Relaxed structures: I-42d ZnSnAs2(110) on Fd-3m Ge(110)

1 cell of ZnSnAs2(110) on 2 of Ge(110), with [1-1-1] along [1-1-2]; the film is strained by −3.3% and −3.4% in the plane and +2.4% along its normal. The learned potential PET-MAD placed the film on the substrate, for up to three pairs of terminations. DFT then relaxed up to 6 Å on each side of the interface, with the rest of the substrate held and the rest of the film rigid, and the same atoms of each slab alone.

The strained slab of I-42d ZnSnAs2(110) alone (22 As, 11 Sn and 11 Zn atoms), relaxed in r2SCAN+rVV10:
44
Lattice="4.0008 5.658 0 -4.0008 5.658 0 0 0 35.84" pbc="T T F"
As -2.103 5.143 7.001
As 2.069 5.171 7.109
Zn 0.045 0.74 7.82
Sn -0.087 6.415 7.754
Zn -1.987 4.136 9.271
As -0.138 2.546 9.386
Sn 2.011 3.97 9.43
As 0.167 8.221 9.581
As -1.918 5.359 11.435
Sn -0.021 1.18 11.587
Zn -0.004 6.822 11.598
As 1.891 5.343 11.653
As -0.104 8.214 13.582
Sn -2.002 4.021 13.687
Zn 1.99 4.011 13.679
As 0.095 2.543 13.784
As 2.093 5.372 15.7
Zn -0.01 1.18 15.805
Sn -0.003 6.85 15.797
As -2.105 5.384 15.901
As -0.104 2.556 17.818
Zn -2.01 4.011 17.915
Sn 1.999 4.021 17.922
As 0.095 8.201 18.019
As -1.908 5.372 19.936
Sn -0.003 1.192 20.032
Zn -0.01 6.838 20.04
As 1.896 5.384 20.137
As -0.104 8.214 22.053
Sn -2.002 4.021 22.158
Zn 1.99 4.011 22.15
As 0.095 2.543 22.255
Zn -0.004 1.157 24.236
As 2.094 5.353 24.16
Sn 0.008 6.853 24.255
As -2.089 5.362 24.407
As -0.164 2.555 26.237
Sn 1.976 3.984 26.401
As 0.121 8.22 26.453
Zn -2.007 4.115 26.567
Zn -0.057 6.425 28.034
Sn 0.071 0.765 28.078
As 1.924 5.172 28.73
As -1.911 5.146 28.811
